Relaxed structures from a DFT study of these cases:
- the reaction Zr(C2H5)2* + F* + C2H6(g) → Zr(C2H5)3* + HF(g) at a top Zr atom (originally bonded to already come out onto the surface, 6.4 Å from its site, and has 6 F) on fluorinated monoclinic ZrO2(-111), with 18.0 F per nm²
- the reaction Zr(C2H5)3* + F* → Zr vacancy + ZrF(C2H5)3(g) at a top Zr atom (originally bonded to already come out onto the surface, 6.4 Å from its site, and has 6 F) on fluorinated monoclinic ZrO2(-111), with 18.0 F per nm²
- the reaction Zr* + 4 F* → Zr vacancy + ZrF4(g) at a top Zr atom (originally bonded to already come out onto the surface, 6.4 Å from its site, and has 6 F) on fluorinated monoclinic ZrO2(-111), with 18.0 F per nm²
- the reaction Zr* + 4 F* + 3 C2H6(g) → Zr vacancy + ZrF(C2H5)3(g) + 3 HF(g) at a top Zr atom (originally bonded to already come out onto the surface, 6.4 Å from its site, and has 6 F) on fluorinated monoclinic ZrO2(-111), with 18.0 F per nm²
- the reaction Zr(C2H5)2* + F* + Zn(C2H5)2(g) → Zr(C2H5)3* + ZnF(C2H5)(g) at a top Zr atom (originally bonded to already come out onto the surface, 6.4 Å from its site, and has 6 F) on fluorinated monoclinic ZrO2(-111), with 18.0 F per nm²
- the reaction Zr* + 4 F* + 3 Zn(C2H5)2(g) → Zr vacancy + ZrF(C2H5)3(g) + 3 ZnF(C2H5)(g) at a top Zr atom (originally bonded to already come out onto the surface, 6.4 Å from its site, and has 6 F) on fluorinated monoclinic ZrO2(-111), with 18.0 F per nm²
- a top Zr atom (originally bonded to already come out onto the surface, 6.4 Å from its site, and has 6 F) carrying 2 C2H5 (the surface has 2 F fewer) on fluorinated monoclinic ZrO2(-111), with 18.0 F per nm²
- a top Zr atom (originally bonded to already come out onto the surface, 6.4 Å from its site, and has 6 F) carrying 3 C2H5 (the surface has 3 F fewer) on fluorinated monoclinic ZrO2(-111), with 18.0 F per nm²

They can include metastable forms and reference structures, such as a clean host or a free molecule. Learned potentials proposed many of the starting structures, and made any amorphous part.

A slab (C6F45H15O48Zr36), relaxed in r2SCAN+rVV10 with the first 48 atoms held:
150
Lattice="11.9703 0 0 -4.9808 11.1149 0 0 0 30" pbc="T T F"
F 9.416 1.998 6.005
F 3.769 5.708 6.004
F -1.879 9.416 6
F 6.556 1.361 6.582
F 0.907 5.067 6.582
F 7.224 8.771 6.582
F 2.499 2.951 6.812
F 8.819 6.657 6.812
F 3.168 10.36 6.813
F -0.054 2.424 6.918
F 6.268 6.127 6.92
F 0.618 9.832 6.919
F 1.662 0.015 7.116
F 7.983 3.722 7.116
F 2.332 7.427 7.116
F 10.669 0.321 7.457
F 5.018 4.027 7.457
F -0.633 7.733 7.457
Zr 9.733 2.516 7.792
Zr 4.082 6.221 7.793
Zr -1.568 9.925 7.79
O 4.276 0.652 7.855
O -1.375 4.358 7.854
O 4.945 8.062 7.856
Zr 6.382 0.217 8.083
Zr 0.73 3.923 8.081
Zr 7.05 7.628 8.082
Zr 3.832 2.529 8.253
Zr -1.818 6.235 8.253
Zr 4.502 9.94 8.254
F 8.421 0.907 8.529
F 2.77 4.612 8.528
F -2.88 8.319 8.529
Zr 0.496 0.382 8.725
Zr 6.815 4.087 8.724
Zr 1.165 7.793 8.724
F 1.828 2.098 8.913
F 8.149 5.802 8.914
F 2.499 9.507 8.915
O 5.924 2.207 8.965
O 0.273 5.912 8.964
O 6.593 9.617 8.966
O -0.662 2.122 9.224
O 5.658 5.827 9.225
O 0.008 9.533 9.225
O 8.57 3.279 9.473
O 2.92 6.984 9.473
O -2.73 10.69 9.473
O 3.842 2.94 10.199
O -1.82 6.641 10.208
O 4.525 10.393 10.198
O 6.676 0.228 10.531
O 0.986 3.939 10.515
O 7.331 7.63 10.563
O 0.222 0.302 10.832
O 6.556 4.002 10.815
O 0.892 7.703 10.844
Zr 5.572 2.003 11.101
Zr -0.12 5.74 11.15
Zr 6.221 9.438 11.158
O 4.263 0.47 11.306
Zr -0.26 2.344 11.307
O 4.915 7.862 11.286
O -1.398 4.148 11.385
Zr 6.023 6.063 11.351
Zr 0.389 9.773 11.366
Zr 8.615 3.538 11.49
O 4.052 5.429 11.546
Zr 2.964 7.245 11.518
O 9.747 1.745 11.62
O -1.576 9.156 11.575
Zr -2.689 10.991 11.567
Zr 8.458 0.141 11.788
Zr 2.759 3.843 11.759
Zr -2.864 7.592 11.787
O 1.756 1.914 12.076
O 8.085 5.561 12.117
O 2.478 9.299 12.058
O 7.333 1.992 12.336
O 1.654 5.663 12.355
O -3.967 9.407 12.363
O 4.576 3.009 12.641
O -1.171 6.648 12.692
O 5.146 10.291 12.682
F -0.193 2.659 13.397
O 5.989 6.347 13.426
O 0.477 10.08 13.411
O 3.264 7.369 13.64
O 2.748 0.095 13.667
F 8.795 3.697 13.709
O 2.455 3.708 13.894
O -3.262 7.437 13.913
O 8.075 0.004 13.962
Zr 7.666 5.537 14.204
F 0.775 7.547 14.216
Zr 2.173 9.199 14.169
O 0.188 0.122 14.268
Zr 1.462 1.716 14.374
F 0.016 5.219 14.495
Zr 7.544 1.99 14.643
Zr 4.57 3.321 14.569
Zr 2.064 5.699 14.564
F 6.253 8.794 14.585
O 5.596 1.439 14.69
O 6.552 3.843 14.719
Zr -1.274 6.994 14.705
Zr -3.56 9.491 14.662
Zr 5.249 10.862 14.72
F 9.726 1.699 14.803
O -1.496 8.967 14.984
O 4.084 5.256 15.13
Zr 4.851 7.152 15.235
Zr -0.653 10.898 15.177
F 3.987 9.219 15.324
F 3.308 1.983 15.537
F 9.385 5.557 15.453
F 6.732 6.329 15.832
F 1.169 9.821 15.807
F 2.606 7.263 15.896
F -2.843 11.024 15.946
F 0.67 2.43 15.965
F 8.091 8.645 16.336
F 1.635 4.939 16.396
F 7.715 1.641 16.5
F -0.366 6.689 16.518
H 10.177 3.28 16.571
F 5.714 10.702 16.558
F 4.486 0.103 17.039
F 4.917 7.463 17.091
C 10.25 3.542 17.634
Zr -0.014 4.919 17.837
H 9.341 4.105 17.895
H -0.691 1.708 18.226
H 9.535 1.618 18.402
H 3.339 5.022 18.397
H -1.478 8.084 18.403
C 10.395 2.287 18.501
H -2.628 6.755 18.452
H 1.73 3.055 18.598
C -1.838 7.259 19.02
C 1.543 4.016 19.109
C 2.844 4.776 19.341
C -0.695 6.315 19.399
H 10.482 2.538 19.562
H 3.562 4.213 19.945
H 2.667 5.721 19.86
H 0.138 6.859 19.86
H -2.323 7.701 19.895
H 1.052 3.763 20.06
H -1.032 5.585 20.158

A slab (C6F45H15O48Zr36), relaxed in r2SCAN+rVV10 with the first 48 atoms held:
150
Lattice="11.9703 0 0 -4.9808 11.1149 0 0 0 30" pbc="T T F"
F 9.416 1.998 6.005
F 3.769 5.708 6.004
F -1.879 9.416 6
F 6.556 1.361 6.582
F 0.907 5.067 6.582
F 7.224 8.771 6.582
F 2.499 2.951 6.812
F 8.819 6.657 6.812
F 3.168 10.36 6.813
F -0.054 2.424 6.918
F 6.268 6.127 6.92
F 0.618 9.832 6.919
F 1.662 0.015 7.116
F 7.983 3.722 7.116
F 2.332 7.427 7.116
F 10.669 0.321 7.457
F 5.018 4.027 7.457
F -0.633 7.733 7.457
Zr 9.733 2.516 7.792
Zr 4.082 6.221 7.793
Zr -1.568 9.925 7.79
O 4.276 0.652 7.855
O -1.375 4.358 7.854
O 4.945 8.062 7.856
Zr 6.382 0.217 8.083
Zr 0.73 3.923 8.081
Zr 7.05 7.628 8.082
Zr 3.832 2.529 8.253
Zr -1.818 6.235 8.253
Zr 4.502 9.94 8.254
F 8.421 0.907 8.529
F 2.77 4.612 8.528
F -2.88 8.319 8.529
Zr 0.496 0.382 8.725
Zr 6.815 4.087 8.724
Zr 1.165 7.793 8.724
F 1.828 2.098 8.913
F 8.149 5.802 8.914
F 2.499 9.507 8.915
O 5.924 2.207 8.965
O 0.273 5.912 8.964
O 6.593 9.617 8.966
O -0.662 2.122 9.224
O 5.658 5.827 9.225
O 0.008 9.533 9.225
O 8.57 3.279 9.473
O 2.92 6.984 9.473
O -2.73 10.69 9.473
O 3.854 2.978 10.193
O -1.806 6.678 10.214
O 4.536 10.394 10.197
O 6.669 0.24 10.546
O 1.015 3.95 10.54
O 7.356 7.625 10.585
O 0.229 0.305 10.818
O 6.554 4.011 10.832
O 0.902 7.713 10.836
Zr 6.234 9.425 11.137
Zr 5.547 2.031 11.162
Zr -0.124 5.746 11.159
O 4.929 7.858 11.246
O 4.238 0.448 11.262
Zr -0.265 2.365 11.28
O -1.408 4.156 11.26
Zr 0.399 9.773 11.347
Zr 6.064 6.062 11.424
Zr 8.608 3.567 11.486
Zr 2.991 7.275 11.492
Zr -2.681 10.988 11.529
O 9.768 1.75 11.627
O -1.566 9.157 11.645
O 4.095 5.437 11.659
Zr 8.458 0.164 11.768
Zr 2.815 3.823 11.783
Zr -2.843 7.543 11.836
O 2.492 9.311 12.039
O 1.742 1.903 12.083
O 8.116 5.578 12.143
O 7.36 1.992 12.34
O -3.967 9.422 12.345
O 1.685 5.705 12.359
O 4.418 2.797 12.671
O -1.159 6.559 12.728
O 5.178 10.261 12.695
F -0.159 2.895 13.339
O 0.539 10.194 13.374
O 6.12 6.549 13.463
F 8.95 3.726 13.597
O 3.326 7.468 13.628
O 2.645 0.087 13.797
O 8.141 0.048 13.91
O 2.461 3.787 13.963
O 6.423 3.924 14.029
O -3.245 7.472 13.997
F 0.783 7.664 14.026
Zr 2.216 9.274 14.162
O 0.173 0.243 14.275
Zr 1.43 1.863 14.293
Zr 7.752 5.441 14.314
Zr 2.14 5.837 14.426
Zr -3.5 9.535 14.51
Zr 7.586 2.136 14.597
F 9.809 1.766 14.693
Zr 4.585 3.408 14.741
Zr 5.256 10.915 14.658
O 5.711 1.498 14.772
Zr -1.194 7.096 14.807
F 6.362 8.927 14.803
F 0.24 5.373 14.904
O -1.511 9.088 14.892
O 4.053 5.404 15.088
Zr -0.552 10.992 15.059
Zr 4.954 7.205 15.154
F 4.028 9.257 15.325
F 3.257 1.815 15.422
F -2.428 5.583 15.415
F 1.199 9.922 15.79
F 0.71 2.473 15.948
F 8.001 3.697 15.853
F 6.77 6.281 15.877
F 2.416 7.287 15.861
F 7.983 1.134 16.358
F -3.721 9.919 16.365
F 5.114 3.404 16.586
F -0.498 7.203 16.578
F 10.317 0.043 16.671
H -1.344 3.726 16.891
F -0.931 10.948 16.909
F 4.962 7.557 17.013
Zr 9.403 1.576 18.018
C -1.552 3.528 17.952
H 8.64 4.791 18.12
H 6.375 0.173 18.281
H -0.569 3.415 18.433
H -1.826 5.639 18.465
H 7.013 2.634 18.583
C 9.626 4.681 18.578
H 6.831 10.256 18.649
H 0.398 0.803 18.708
C 7.523 1.821 19.127
C 11.823 0.036 19.271
C 6.616 0.602 19.257
C 10.399 0.47 19.631
H 9.467 4.528 19.648
H 5.66 0.835 19.736
H 2.109 10.93 19.85
H 7.796 2.229 20.111
H 4.842 10.766 20.071
H -4.525 10.93 20.157
H 10.418 1.275 20.389
